Relaxed point defects in MgInI3 (Pnma)

Each is one defect in a periodic cell, named by the atoms that it adds and removes. Nearby atoms may have rearranged, and its site needn't be the most stable one. Unless it was free, the lattice is the bulk crystal's, which may come from another functional.

I in place of one Mg atom (I37In12Mg11, charge -2, atomic moments summing to 0.7 μB), loosely relaxed in r2SCAN:
60
Lattice="10.4934 0 0 0 12.8919 0 0 0 16.4444" pbc="T T T"
I 6.98 9.545 0.016
Mg 1.685 9.732 0.836
Mg 1.302 5.288 0.859
I 10.021 3.229 1.588
I 10.1 7.522 1.618
I 10.18 11.609 1.624
In 4.792 4.892 1.968
In 4.954 12.316 2.712
I 5.957 2.613 3.031
In 5.594 7.752 3.001
I 2.977 9.577 3.422
I 2.32 5.377 3.604
I 2.329 0.863 3.859
I 7.751 9.6 4.666
I 8.161 5.331 4.863
I 8.471 0.833 5.038
In 0.432 11.541 5.016
In 0.386 3.023 5.344
In 10.308 7.614 5.362
I 4.944 7.409 6.504
I 4.979 11.818 6.571
I 4.994 3.132 6.654
Mg 6.896 5.259 7.388
Mg 6.799 9.635 7.364
Mg 6.986 0.985 7.464
I 1.741 5.307 8.105
I 1.762 9.594 8.123
I 1.715 0.982 8.172
I 8.575 7.497 8.329
I 8.607 3.173 8.475
I 8.572 11.647 8.454
Mg 3.482 3.124 9.106
Mg 3.474 7.453 9.099
Mg 3.487 11.759 9.102
I 5.362 5.34 9.949
I 5.336 9.575 9.931
I 5.379 0.988 9.999
In 10.35 5.322 10.968
In 10.347 9.632 10.983
In 10.27 0.994 11.282
I 2.279 3.175 11.681
I 2.282 7.45 11.68
I 2.302 11.731 11.695
I 7.573 7.508 12.827
I 7.563 3.171 12.864
I 7.547 11.674 12.897
In 5.11 5.377 13.514
In 5.195 0.968 13.619
In 4.986 9.651 13.86
I 0.229 1.008 14.567
I 0.11 5.36 14.602
I 0.184 9.614 14.616
Mg 8.881 3.033 15.445
Mg 8.778 7.558 15.41
Mg 8.916 11.794 15.462
I 7.049 5.341 16.246
I 3.455 11.686 16.214
I 7.074 0.898 16.301
I 3.343 3.455 16.315
I 3.239 7.467 16.347

I in place of one In atom (I37In11Mg12, charge +2), relaxed in r2SCAN:
60
Lattice="10.4934 0 0 0 12.8919 0 0 0 16.4444" pbc="T T T"
I 7.078 1.09 0.1
Mg 1.716 1.108 0.813
Mg 1.705 5.357 0.889
Mg 1.722 9.694 0.973
I 10.299 3.252 1.67
I 10.313 7.501 1.759
I 10.323 11.886 1.755
In 5.341 3.3 2.736
In 5.294 7.521 2.838
In 5.335 11.829 2.802
I 2.99 1.136 3.35
I 2.87 5.384 3.477
I 2.873 9.696 3.534
I 7.927 1.181 4.626
I 8.13 9.719 4.719
I 8.173 5.505 4.851
In 0.234 7.638 5.175
In 10.386 12.019 5.345
In 10.46 3.204 5.421
I 4.867 11.892 6.442
I 4.872 3.235 6.496
I 5.098 7.584 6.516
Mg 6.749 5.198 7.248
Mg 6.826 9.896 7.241
Mg 6.834 1.168 7.257
I 1.832 5.413 8.245
I 8.56 11.948 8.162
I 8.599 3.293 8.282
I 1.689 9.792 8.288
I 1.737 1.186 8.393
I 8.824 7.775 8.458
Mg 3.579 7.583 9.007
Mg 3.572 12.016 9.011
Mg 3.579 3.233 9.197
I 5.507 1.122 9.893
I 5.508 5.529 9.894
I 5.397 9.725 9.857
In 10.245 8.896 10.625
In 0.031 4.694 11.153
I 2.029 7.63 11.672
I 10.299 11.616 11.72
I 2.71 11.811 11.794
I 2.836 3.335 11.986
I 8.256 7.781 12.507
I 7.463 11.846 12.918
I 7.446 3.274 12.992
In 5.15 5.463 13.394
In 5.11 1.166 13.779
In 5.129 9.426 13.919
I 0.184 1.111 14.723
I 0.278 5.367 14.725
I 0.317 9.703 14.899
Mg 8.79 3.278 15.58
Mg 9.018 7.545 15.562
Mg 8.891 11.875 15.669
I 3.496 3.256 16.237
I 3.485 11.789 16.291
I 7.117 5.533 16.357
I 3.454 7.542 16.38
I 7.147 9.653 16.427

I in place of one In atom (I37In11Mg12, charge -2), relaxed in r2SCAN:
60
Lattice="10.4934 0 0 0 12.8919 0 0 0 16.4444" pbc="T T T"
I 7.018 1.071 0.309
I 7.019 5.397 0.261
I 7.022 9.632 0.271
Mg 1.603 1.075 0.9
Mg 1.628 5.369 0.873
Mg 1.634 9.661 0.871
I 10.262 7.518 1.703
I 10.256 3.253 1.778
I 10.262 11.783 1.776
In 5.263 3.23 2.804
In 5.325 7.508 2.812
In 5.272 11.809 2.795
I 2.833 1.071 3.475
I 2.848 5.379 3.467
I 2.862 9.658 3.463
I 8.219 1.073 4.642
I 8.115 5.405 4.572
I 8.107 9.631 4.569
In 0.125 3.275 5.373
In 0.012 7.521 5.353
In 0.117 11.755 5.365
I 5.116 3.245 6.416
I 5.035 7.522 6.438
I 5.115 11.803 6.411
Mg 7.023 1.072 7.224
Mg 6.982 5.419 7.198
Mg 6.981 9.623 7.195
I 2.073 1.08 8.02
I 8.745 3.297 8.065
I 8.76 7.518 8.149
I 8.745 11.742 8.059
I 1.944 5.346 8.213
I 1.944 9.712 8.215
Mg 3.713 3.204 9.091
Mg 3.721 11.848 9.087
Mg 3.623 7.527 9.174
I 5.719 1.079 9.785
I 5.652 5.393 9.809
I 5.654 9.654 9.799
I 9.949 1.05 11.057
In 10.241 4.113 11.202
In 10.287 10.876 11.202
I 2.898 3.221 11.81
I 2.611 7.526 11.774
I 2.909 11.823 11.814
I 7.567 7.519 13.028
I 7.367 3.262 13.202
I 7.354 11.756 13.216
In 4.874 5.49 13.507
In 4.855 9.547 13.544
In 4.931 1.072 13.713
I 0.13 5.344 14.795
I 0.132 9.691 14.796
I 0.112 1.071 14.896
Mg 8.686 7.515 15.579
Mg 8.691 3.229 15.681
Mg 8.69 11.805 15.684
I 3.369 3.228 16.367
I 3.364 7.516 16.362
I 3.368 11.811 16.362

I in place of one In atom (I37In11Mg12, charge +1, atomic moments summing to 0.7 μB), loosely relaxed in r2SCAN:
60
Lattice="10.4934 0 0 0 12.8919 0 0 0 16.4444" pbc="T T T"
I 7.092 9.625 0.044
I 6.98 1.146 0.21
Mg 1.673 1.134 0.785
Mg 1.65 5.405 0.892
Mg 1.666 9.707 0.9
I 10.265 3.268 1.687
I 10.263 7.542 1.731
I 10.285 11.906 1.725
In 5.293 3.372 2.746
In 5.236 7.54 2.77
In 5.339 11.839 2.853
I 2.978 1.171 3.342
I 2.768 5.427 3.516
I 2.824 9.719 3.488
I 7.859 1.218 4.509
I 8.141 9.72 4.665
I 8.245 5.506 4.83
In 0.333 7.687 5.155
In 10.365 12.069 5.266
In 10.448 3.163 5.377
I 4.888 3.273 6.472
I 5.173 7.572 6.497
I 4.867 11.91 6.474
Mg 6.81 1.157 7.159
Mg 6.814 5.214 7.241
Mg 6.842 9.932 7.187
I 8.592 11.991 7.984
I 8.648 3.273 8.203
I 1.87 5.331 8.244
I 1.966 9.75 8.167
I 8.933 7.745 8.422
I 1.825 1.107 8.585
Mg 3.603 7.573 8.97
Mg 3.662 3.194 9.226
Mg 3.671 11.964 9.302
I 5.669 1.159 9.835
I 5.543 5.523 9.88
I 5.533 9.715 9.901
In 10.089 8.726 10.775
In 0.156 4.581 11.139
I 10.314 11.336 11.229
I 2.013 7.55 11.634
I 2.913 3.328 12.017
I 3.24 12.14 12.295
I 8.121 7.606 12.599
I 7.302 3.2 13.059
I 7.258 11.898 13.208
In 5.029 5.503 13.527
In 5.022 9.59 13.545
In 5.214 1.02 13.856
I 0.089 1.114 14.708
I 0.207 5.36 14.731
I 0.26 9.753 14.825
Mg 8.941 7.603 15.541
Mg 8.752 3.266 15.609
Mg 8.788 11.849 15.672
I 3.433 3.313 16.27
I 3.461 11.853 16.342
I 7.082 5.525 16.388
I 3.386 7.537 16.373

Mg in place of one I atom (I35In12Mg13, charge +1), loosely relaxed in r2SCAN:
60
Lattice="10.4934 0 0 0 12.8919 0 0 0 16.4444" pbc="T T T"
I 7.088 1.076 0.036
I 3.417 11.895 0.015
I 7.074 5.369 0.127
I 7.086 9.687 0.117
Mg 1.532 1.087 0.552
Mg 1.706 5.369 0.881
Mg 1.661 9.677 0.9
I 10.319 3.158 1.701
I 10.304 7.499 1.745
I 10.295 11.909 1.699
In 5.265 7.587 2.841
In 4.96 2.804 2.992
In 4.839 12.204 3.04
I 2.906 5.282 3.497
I 2.737 9.76 3.572
I 8.07 1.063 4.689
I 8.087 5.31 4.669
I 8.213 9.691 4.707
Mg 2.693 1.118 4.936
In 10.415 3.184 5.277
In 0.089 7.447 5.34
In 10.479 11.874 5.253
I 5.095 7.528 6.446
I 5.018 3.195 6.472
I 5.045 11.817 6.472
Mg 6.968 1.065 7.338
Mg 6.99 5.413 7.309
Mg 7.025 9.614 7.323
I 1.879 1.076 7.969
I 1.844 9.664 8.042
I 1.85 5.364 8.077
I 8.712 3.222 8.223
I 8.719 11.82 8.24
I 8.755 7.495 8.266
Mg 3.603 7.521 9.04
Mg 3.603 3.263 9.095
Mg 3.598 11.765 9.079
I 5.471 1.064 9.877
I 5.512 5.366 9.87
I 5.512 9.67 9.879
In 10.402 1.084 11.009
In 0.052 5.414 11.005
In 0.023 9.625 10.955
I 2.377 3.199 11.643
I 2.341 11.829 11.613
I 2.464 7.531 11.663
I 7.635 3.258 12.899
I 7.666 11.783 12.892
I 7.662 7.527 12.961
In 5.3 1.064 13.601
In 5.278 5.406 13.675
In 5.29 9.661 13.659
I 0.172 1.085 14.552
I 0.257 5.364 14.74
I 0.254 9.68 14.748
Mg 8.783 3.256 15.522
Mg 8.79 11.796 15.518
Mg 8.828 7.523 15.585
I 3.441 3.148 16.421
I 3.453 7.546 16.412

Mg in place of one I atom (I35In12Mg13, charge +3), loosely relaxed in r2SCAN:
60
Lattice="10.4934 0 0 0 12.8919 0 0 0 16.4444" pbc="T T T"
I 7.041 1.091 0.118
I 7.027 5.38 0.19
I 7.042 9.739 0.173
Mg 1.632 1.104 0.938
Mg 1.706 5.403 0.918
Mg 1.615 9.701 0.855
I 10.257 3.244 1.78
I 10.269 7.556 1.766
I 10.264 11.852 1.793
In 5.6 11.874 2.425
In 5.431 3.341 2.688
In 5.476 7.405 2.664
I 2.944 5.392 3.491
I 2.861 9.59 3.533
I 2.821 1.132 3.62
I 7.997 1.058 4.731
I 7.992 5.375 4.68
I 8.088 9.727 4.754
Mg 2.386 11.737 5.111
In 10.444 3.359 5.264
In 0.081 7.378 5.332
In 9.972 11.874 5.496
I 4.925 3.288 6.613
I 5.05 7.542 6.552
I 4.78 11.906 6.582
Mg 6.848 1.281 7.402
Mg 6.957 5.385 7.366
Mg 7.011 9.464 7.418
I 1.839 9.719 8.136
I 1.874 5.403 8.23
I 8.557 11.868 8.223
I 8.706 3.227 8.302
I 8.812 7.466 8.264
Mg 3.634 7.52 9.158
Mg 3.79 3.576 9.326
Mg 3.719 11.53 9.364
I 5.288 1.08 9.914
I 5.664 5.494 10.05
I 5.634 9.623 10.01
In 0.09 5.466 11.19
In 10.475 9.582 11.192
In 9.98 1.217 11.495
I 2.224 11.903 11.647
I 2.378 3.221 11.699
I 2.548 7.6 11.794
I 7.609 3.29 13.031
I 7.674 11.85 12.964
I 7.53 7.56 13.123
In 5.181 1.108 13.62
In 5.093 5.424 13.721
In 5.157 9.741 13.724
I 0.2 1.106 14.788
I 0.21 5.404 14.804
I 0.184 9.704 14.764
Mg 8.819 3.281 15.619
Mg 8.822 7.538 15.634
Mg 8.807 11.844 15.586
I 3.415 3.2 16.435
I 3.431 7.588 16.388
I 3.381 11.867 16.427

Mg in place of one I atom (I35In12Mg13, charge -1), relaxed in r2SCAN:
60
Lattice="10.4934 0 0 0 12.8919 0 0 0 16.4444" pbc="T T T"
I 7.116 1.122 0.149
I 7.065 5.411 0.122
I 7.086 9.711 0.161
Mg 1.607 1.123 0.827
Mg 1.709 5.428 0.857
Mg 1.721 9.72 0.903
I 10.264 3.331 1.701
I 10.312 7.557 1.73
I 10.268 11.843 1.714
In 5.316 3.113 2.762
In 5.534 7.636 2.788
In 5.307 11.917 2.905
I 3.051 5.375 3.374
I 2.681 1.143 3.454
I 2.941 9.746 3.457
I 7.429 5.285 4.536
I 7.615 9.748 4.564
I 8.188 1.128 4.757
In 0.162 5.754 5.165
In 0.006 11.809 5.427
In 0.366 2.669 5.81
I 4.716 12.062 6.539
I 4.741 3.14 6.638
I 4.747 7.562 6.588
Mg 2.064 0.624 7.243
Mg 6.847 9.488 7.219
Mg 6.875 1.133 7.311
Mg 6.779 5.43 7.267
I 8.64 7.452 8.023
I 8.461 11.734 8.115
I 8.582 3.273 8.225
I 1.791 5.351 8.267
I 1.745 9.902 8.389
Mg 3.472 7.619 9.205
Mg 3.685 3.315 9.323
Mg 3.765 11.901 9.43
I 5.554 9.651 9.886
I 5.615 1.183 10.022
I 5.489 5.44 9.954
In 1.014 0.431 10.057
In 10.367 5.539 11.104
In 10.208 10.606 11.118
I 2.139 3.014 11.597
I 2.395 7.525 11.766
I 2.909 11.785 12.133
I 7.689 3.284 13.002
I 7.686 7.557 13.002
I 7.501 11.869 13.071
In 5.307 5.421 13.672
In 5.136 9.605 13.731
In 5.196 1.198 13.764
I 0.199 1.089 14.738
I 0.231 5.415 14.744
I 0.212 9.726 14.783
Mg 8.851 3.263 15.586
Mg 8.848 7.569 15.62
Mg 8.822 11.855 15.614
I 3.394 3.249 16.311
I 3.4 7.571 16.298
I 3.439 11.887 16.357

Mg in place of one I atom (I35In12Mg13, charge -3), loosely relaxed in r2SCAN:
60
Lattice="10.4934 0 0 0 12.8919 0 0 0 16.4444" pbc="T T T"
I 7.083 1.036 0.092
Mg 1.838 9.6 0.685
Mg 1.633 5.352 0.757
Mg 2.082 0.81 0.935
I 10.283 7.535 1.506
I 10.343 11.627 1.569
I 10.12 3.354 1.653
In 5.125 3.154 3.03
In 5.923 6.253 2.976
I 3.375 9.445 2.991
In 3.822 0.564 3.18
I 2.501 5.401 3.502
Mg 1.925 2.504 3.602
In 1.763 12.048 4.589
I 7.898 9.647 4.788
I 8.223 1.007 4.982
I 8.385 5.369 5.043
In 0.598 9.092 5.007
In 10.397 3.016 5.814
I 5.08 3.188 6.646
I 4.999 7.414 6.608
I 5.007 11.733 6.679
Mg 6.985 9.604 7.382
Mg 6.945 0.936 7.458
Mg 6.951 5.361 7.466
I 1.782 1.01 8.199
I 1.791 5.302 8.153
I 1.805 9.604 8.218
I 8.644 7.483 8.502
I 8.63 11.732 8.538
I 8.601 3.141 8.593
Mg 3.511 3.17 9.143
Mg 3.533 7.439 9.13
Mg 3.559 11.734 9.16
I 5.4 1.029 10.007
I 5.404 5.301 10.013
I 5.408 9.556 9.998
In 10.292 9.605 11.026
In 10.426 0.997 11.147
In 10.367 5.323 11.058
I 2.293 7.453 11.704
I 2.355 11.755 11.726
I 2.36 3.164 11.755
I 7.751 7.452 12.797
I 7.625 3.165 12.918
I 7.563 11.79 12.946
In 5.176 1.069 13.733
In 5.033 5.345 13.688
In 5.175 9.517 13.689
I 0.192 5.287 14.623
I 0.205 9.639 14.585
I 0.239 1.025 14.761
Mg 8.832 7.533 15.415
Mg 8.816 3.123 15.493
Mg 8.792 11.757 15.53
I 3.511 11.624 15.844
I 3.475 3.352 16.142
I 3.393 7.369 16.071
I 7.102 5.372 16.337
I 7.067 9.59 16.426

Mg in place of one I atom (I35In12Mg13, charge +2, atomic moments summing to 0.4 μB), relaxed in r2SCAN:
60
Lattice="10.4934 0 0 0 12.8919 0 0 0 16.4444" pbc="T T T"
I 7.079 1.076 0.102
I 3.441 3.226 0.078
I 7.117 5.354 0.133
I 7.094 9.686 0.141
Mg 1.706 9.66 0.813
Mg 1.724 1.074 0.928
Mg 1.663 5.353 0.985
I 10.255 3.152 1.732
I 10.289 7.586 1.721
I 10.342 11.821 1.752
In 5.689 11.812 2.509
In 5.313 7.028 2.863
In 5.443 3.547 3.08
I 3.086 9.524 3.406
I 2.94 1.054 3.576
I 2.531 5.361 3.7
I 7.464 1.266 4.517
I 8.175 5.418 4.735
I 8.046 9.89 4.708
Mg 2.359 11.581 5.063
In 10.339 2.964 5.198
In 0.137 7.654 5.267
In 10.019 12.247 5.384
I 4.859 3.379 6.645
I 5.07 7.568 6.564
I 4.745 11.889 6.622
Mg 6.756 1.287 7.324
Mg 7.024 9.59 7.347
Mg 7.011 5.441 7.354
I 1.854 9.696 8.212
I 8.505 11.969 8.208
I 8.652 3.211 8.264
I 1.845 5.466 8.254
I 8.778 7.559 8.259
Mg 3.642 7.549 9.189
Mg 3.738 3.635 9.356
Mg 3.717 11.541 9.38
I 5.241 1.127 9.875
I 5.665 5.52 10.034
I 5.645 9.638 9.986
In 0.07 5.515 11.186
In 0.022 9.574 11.181
In 9.935 1.152 11.434
I 2.302 3.228 11.693
I 2.253 11.904 11.68
I 2.577 7.582 11.837
I 7.658 3.251 12.979
I 7.671 11.84 12.974
I 7.576 7.531 13.076
In 5.199 1.108 13.71
In 5.152 5.392 13.785
In 5.201 9.687 13.751
I 0.236 1.081 14.762
I 0.258 5.371 14.813
I 0.233 9.686 14.754
Mg 8.848 3.241 15.578
Mg 8.845 7.512 15.604
Mg 8.836 11.82 15.59
I 3.455 7.471 16.423
I 3.425 11.831 16.356

Mg in place of one I atom (I35In12Mg13, charge -2, atomic moments summing to 0.4 μB), relaxed in r2SCAN:
60
Lattice="10.4934 0 0 0 12.8919 0 0 0 16.4444" pbc="T T T"
I 7.039 1.088 0.15
I 7.024 5.337 0.124
I 7.029 9.646 0.202
Mg 1.504 1.06 0.782
Mg 1.67 5.371 0.897
Mg 1.646 9.668 0.886
I 10.227 3.23 1.724
I 10.262 7.492 1.749
I 10.22 11.818 1.744
In 5.507 3.185 2.817
In 5.495 7.565 2.857
In 5.456 11.7 2.947
I 2.999 5.295 3.433
I 2.924 9.675 3.448
I 2.779 1.086 3.532
I 7.585 5.352 4.647
I 7.632 9.649 4.619
I 8.24 1.13 4.883
In 0.244 5.939 5.367
In 0.257 11.935 6.064
In 0.241 2.889 6.283
Mg 2.923 1.159 6.359
I 4.945 3.17 6.453
I 4.813 11.918 6.476
I 4.764 7.474 6.625
Mg 6.913 1.09 7.349
Mg 6.831 9.359 7.274
Mg 6.834 5.501 7.389
I 8.669 7.446 8.216
I 8.334 11.609 8.191
I 8.462 3.313 8.429
I 1.808 5.379 8.355
In 1.15 0.909 8.45
I 1.722 9.71 8.512
Mg 3.263 2.891 9.196
Mg 3.414 11.957 9.346
Mg 3.502 7.558 9.374
I 5.518 1.086 9.927
I 5.391 5.321 9.936
I 5.455 9.639 9.904
In 0.008 12.111 10.74
In 0.025 5.415 11.27
I 2.275 3.106 11.8
I 2.474 7.474 11.959
I 2.934 11.825 12.145
I 7.694 3.231 12.945
I 7.617 7.497 13.015
I 7.389 11.806 13.104
In 5.194 5.326 13.492
In 5.08 1.179 13.647
In 5.026 9.571 13.647
I 0.125 1.035 14.704
I 0.182 5.359 14.79
I 0.147 9.68 14.775
Mg 8.778 3.204 15.571
Mg 8.79 7.525 15.611
Mg 8.765 11.796 15.608
I 3.361 7.508 16.329
I 3.344 3.17 16.402
I 3.368 11.866 16.403

Mg in place of one In atom (I36In11Mg13, charge +1), loosely relaxed in r2SCAN:
60
Lattice="10.4934 0 0 0 12.8919 0 0 0 16.4444" pbc="T T T"
I 7.142 1.072 0.132
I 7.127 5.405 0.114
I 7.131 9.636 0.118
Mg 1.748 1.075 0.835
Mg 1.714 5.371 0.899
Mg 1.711 9.668 0.9
I 10.324 3.195 1.678
I 10.308 7.518 1.729
I 10.325 11.848 1.684
In 5.287 3.261 2.77
In 5.274 11.78 2.797
In 5.228 7.524 2.872
I 2.934 1.078 3.426
I 2.83 5.358 3.515
I 2.819 9.681 3.518
I 7.941 1.072 4.646
I 8.067 5.37 4.711
I 8.082 9.667 4.715
In 10.373 3.179 5.308
In 0.079 7.509 5.251
In 10.373 11.863 5.319
I 4.935 3.206 6.503
I 4.997 7.518 6.504
I 4.937 11.832 6.499
Mg 6.83 1.075 7.28
Mg 6.881 5.361 7.305
Mg 6.886 9.673 7.306
I 1.764 5.321 8.071
I 1.764 9.711 8.065
I 8.556 3.191 8.274
I 8.672 7.515 8.28
I 8.556 11.85 8.275
I 1.671 1.075 8.449
Mg 3.437 7.52 9.042
Mg 3.63 11.66 9.049
Mg 3.638 3.375 9.056
I 5.445 5.438 9.91
I 5.443 9.603 9.906
I 5.339 1.071 9.961
In 10.113 5.406 10.877
In 10.086 9.634 10.884
Mg 1.786 1.076 11.177
I 2.099 7.519 11.555
I 2.474 3.513 11.837
I 2.468 11.525 11.824
I 7.81 7.522 12.912
I 7.598 3.231 13.007
I 7.601 11.805 13.012
In 5.313 1.069 13.839
In 5.354 5.47 13.759
In 5.342 9.573 13.792
I 0.269 1.071 14.667
I 0.262 5.37 14.769
I 0.263 9.669 14.771
Mg 8.865 3.242 15.568
Mg 8.915 7.52 15.578
Mg 8.868 11.796 15.574
I 3.47 3.25 16.327
I 3.474 11.794 16.331
I 3.452 7.522 16.406

In in place of one I atom (I35In13Mg12, charge +2), relaxed in r2SCAN:
60
Lattice="10.4934 0 0 0 12.8919 0 0 0 16.4444" pbc="T T T"
I 6.931 1.054 0.032
I 3.309 3.124 0.046
I 3.296 7.549 0.04
I 6.938 5.378 0.128
I 6.955 9.63 0.053
I 3.203 11.908 0.116
Mg 1.307 1.142 0.447
Mg 1.585 5.36 0.951
Mg 1.477 9.594 0.998
I 10.177 3.149 1.709
I 10.128 7.456 1.745
I 10.054 11.881 1.698
In 4.718 0.824 2.358
In 4.957 7.781 2.923
In 6.93 11.516 3.019
In 5.906 3.748 3.198
I 2.831 5.315 3.548
I 2.53 9.781 3.633
I 8.122 1.133 4.762
I 8.092 5.445 4.772
I 8.386 9.576 4.887
In 0.594 7.452 5.368
In 0.071 3.355 5.614
In 0.22 11.847 5.716
I 5.024 3.213 6.493
I 5.025 7.542 6.543
I 5.083 11.779 6.46
Mg 6.892 1.051 7.362
Mg 6.918 5.407 7.405
Mg 6.948 9.632 7.441
I 1.851 1.091 8.081
I 1.811 5.35 8.133
I 1.786 9.666 8.058
I 8.651 3.223 8.307
I 8.67 7.501 8.379
I 8.661 11.827 8.354
Mg 3.563 3.24 9.138
Mg 3.543 7.509 9.113
Mg 3.57 11.794 9.059
I 5.432 1.063 9.898
I 5.43 5.371 9.927
I 5.411 9.655 9.928
In 10.472 1.081 10.908
In 10.377 9.655 11.041
In 10.404 5.356 11.068
I 2.337 11.808 11.639
I 2.381 3.211 11.722
I 2.305 7.517 11.677
I 7.5 11.766 12.877
I 7.438 3.249 12.953
I 7.62 7.497 12.957
In 5.021 1.048 13.425
In 5.142 9.594 13.5
In 5.107 5.445 13.57
I 10.435 1.067 14.529
I 0.158 5.341 14.785
I 0.166 9.667 14.798
Mg 8.662 11.708 15.433
Mg 8.653 3.328 15.507
Mg 8.748 7.491 15.567

In in place of one I atom (I35In13Mg12, charge -2), relaxed in r2SCAN:
60
Lattice="10.4934 0 0 0 12.8919 0 0 0 16.4444" pbc="T T T"
I 7.153 5.282 0.032
I 7.112 0.991 0.065
Mg 1.747 9.539 0.772
Mg 1.817 0.884 0.852
Mg 1.654 5.326 0.926
I 10.225 7.509 1.593
I 10.243 11.611 1.568
I 10.289 3.145 1.724
In 4.463 12.615 2.548
In 5.806 6.396 3.093
I 3.072 9.727 3.245
In 4.637 3.354 3.264
In 2.321 1.454 3.7
I 2.411 5.564 3.667
I 7.639 9.668 4.556
I 8.34 1.065 4.899
I 8.318 5.431 4.918
In 0.598 12.1 4.854
In 0.181 8.911 5.114
In 0.347 3.212 5.541
I 5.126 3.253 6.646
I 4.997 7.459 6.593
I 4.995 11.915 6.574
Mg 6.916 9.678 7.252
Mg 7.046 1.043 7.404
Mg 7.032 5.427 7.419
I 1.817 1.094 8.178
I 1.834 5.372 8.162
I 1.857 9.684 8.167
I 8.673 7.611 8.368
I 8.651 11.761 8.379
I 8.664 3.228 8.525
Mg 3.577 7.509 9.132
Mg 3.601 11.827 9.119
Mg 3.579 3.255 9.158
I 5.452 9.657 9.92
I 5.453 1.091 9.984
I 5.468 5.378 10.017
In 10.464 1.057 10.981
In 10.438 5.369 10.994
In 10.414 9.67 10.953
I 2.371 3.214 11.736
I 2.358 7.511 11.708
I 2.392 11.81 11.701
I 7.721 7.414 12.872
I 7.583 11.752 12.915
I 7.684 3.157 12.964
In 5.256 1.056 13.654
In 5.233 5.305 13.734
In 5.221 9.492 13.663
I 0.226 9.595 14.632
I 0.254 0.982 14.735
I 0.253 5.268 14.732
Mg 8.847 7.463 15.48
Mg 8.774 11.695 15.498
Mg 8.886 3.107 15.565
I 3.478 11.632 16.004
I 3.428 7.375 16.313
I 3.462 3.251 16.374
I 7.047 9.551 16.427

In in place of one I atom (I35In13Mg12, charge -4), relaxed in r2SCAN:
60
Lattice="10.4934 0 0 0 12.8919 0 0 0 16.4444" pbc="T T T"
I 7.164 1.066 0.141
I 7.128 5.359 0.134
I 7.112 9.672 0.121
Mg 1.742 5.359 0.789
Mg 1.749 9.696 0.824
Mg 1.639 1.066 0.854
I 10.292 11.776 1.64
I 10.293 3.291 1.654
I 10.361 7.509 1.665
In 5.588 7.639 2.721
In 5.462 2.989 3.052
In 5.517 11.94 3.113
I 3.091 5.345 3.303
I 3.015 9.706 3.339
I 2.631 1.096 3.509
I 7.544 5.352 4.399
I 7.687 9.732 4.43
I 8.178 1.099 4.716
In 0.338 5.788 5.21
In 0.584 12.077 6.087
In 0.681 2.884 6.282
I 4.821 3.17 6.425
I 4.734 7.612 6.449
I 4.836 11.888 6.45
Mg 6.637 5.485 7.08
Mg 6.766 9.71 7.091
Mg 6.867 1.038 7.202
I 8.49 7.554 7.907
I 8.443 3.43 8.019
I 8.523 11.736 8.155
In 1.55 1.06 8.34
I 1.718 5.688 8.29
I 1.743 9.67 8.455
Mg 3.585 7.641 9.235
Mg 3.485 2.993 9.258
Mg 3.324 11.989 9.306
I 5.415 5.362 9.757
I 5.511 9.703 9.836
I 5.664 1.065 9.866
In 0.268 2.628 10.309
In 10.303 5.542 10.957
In 9.995 8.706 11.041
I 2.734 7.466 11.945
I 2.737 11.833 12.04
I 2.953 3.188 12.12
I 7.603 3.238 12.984
I 7.524 7.489 13.046
I 7.652 11.764 12.97
In 4.981 9.74 13.499
In 5.069 0.968 13.587
In 5.056 5.304 13.664
I 0.226 1.087 14.707
I 0.228 5.366 14.671
I 0.226 9.632 14.709
Mg 8.824 3.201 15.53
Mg 8.829 11.821 15.526
Mg 8.828 7.517 15.585
I 3.428 7.521 16.23
I 3.443 3.176 16.336
I 3.439 11.865 16.318

In in place of one I atom (I35In13Mg12, charge +1, atomic moments summing to 0.4 μB), relaxed in r2SCAN:
60
Lattice="10.4934 0 0 0 12.8919 0 0 0 16.4444" pbc="T T T"
I 7.007 1.069 0.021
I 3.332 3.151 0.215
I 3.335 7.502 0.175
I 3.329 11.842 0.165
Mg 1.435 1.06 0.567
Mg 1.527 5.338 1.039
Mg 1.533 9.661 1.004
I 10.148 3.113 1.695
I 10.095 7.512 1.713
I 10.156 11.895 1.695
In 5.481 1.478 2.94
In 5.215 7.838 2.894
In 5.446 11.118 2.919
In 5.532 4.646 2.955
I 2.458 9.741 3.709
I 2.399 5.323 3.75
I 8.099 1.053 4.743
I 8.243 5.324 4.812
I 8.142 9.66 4.761
In 0.252 7.538 5.418
In 0.019 11.745 5.518
In 0.116 3.202 5.565
I 5.021 3.193 6.475
I 5.031 7.472 6.478
I 5.015 11.794 6.482
Mg 6.9 1.045 7.347
Mg 6.932 9.616 7.35
Mg 6.952 5.353 7.372
I 1.827 1.025 8.099
I 1.79 5.33 8.093
I 1.799 9.643 8.099
I 8.642 3.175 8.344
I 8.635 11.793 8.326
I 8.649 7.497 8.356
Mg 3.546 3.192 9.067
Mg 3.533 7.49 9.07
Mg 3.555 11.769 9.081
I 5.435 1.043 9.898
I 5.425 5.345 9.898
I 5.43 9.627 9.892
In 10.492 1.028 10.932
In 10.44 5.327 11.03
In 10.447 9.647 11.021
I 2.385 3.184 11.672
I 2.339 7.485 11.665
I 2.404 11.781 11.687
I 7.595 3.207 12.896
I 7.708 7.495 12.886
I 7.569 11.782 12.909
In 5.153 1.063 13.47
In 5.235 5.396 13.476
In 5.226 9.585 13.523
I 0.12 1.042 14.573
I 0.242 5.334 14.783
I 0.231 9.669 14.776
Mg 8.776 3.237 15.498
Mg 8.837 7.508 15.515
Mg 8.759 11.756 15.507
I 7.026 5.362 16.422
I 7.017 9.644 16.439
